Relaxed structures: Cu11Sb3 with Au on 11 of 22 Cu sites and Pb on 3 of 6 Sb sites

The cell and atoms relaxed within their starting symmetry. The learned potential PET-MAD chose the sites of any additives.

The crystal (Au11Cu11Pb3Sb3), relaxed in r2SCAN:
28
Lattice="6.9406 0.5623 0.0108 1.3147 6.8693 0.0066 2.0697 1.8532 10.6186" pbc="T T T"
Au 5.951 5.117 0.019
Pb 2.191 4.856 0.089
Pb 5.05 1.778 0.217
Cu 4.599 6.954 1.715
Cu 7.393 3.836 1.835
Au 7.165 6.471 2.2
Cu 2.945 2.615 2.252
Sb 0.918 0.813 2.549
Sb 4.807 4.358 2.556
Au 1.793 4.238 3.947
Au 4.388 1.299 3.957
Cu 6.559 3.12 4.123
Cu 3.82 6.239 4.131
Au 6.221 5.593 5.14
Cu 2.066 1.853 5.17
Au 8.361 7.522 5.218
Au 4.038 3.601 5.656
Cu 8.656 5.212 6.551
Cu 6.1 7.999 6.573
Au 6.713 3.183 6.715
Au 3.902 6.352 6.764
Cu 8.659 7.763 7.867
Pb 2.464 2.298 8.079
Cu 4.734 4.29 8.16
Sb 6.76 5.954 8.243
Cu 2.537 5.122 8.868
Au 5.323 1.946 9.07
Au 3.907 3.742 10.614
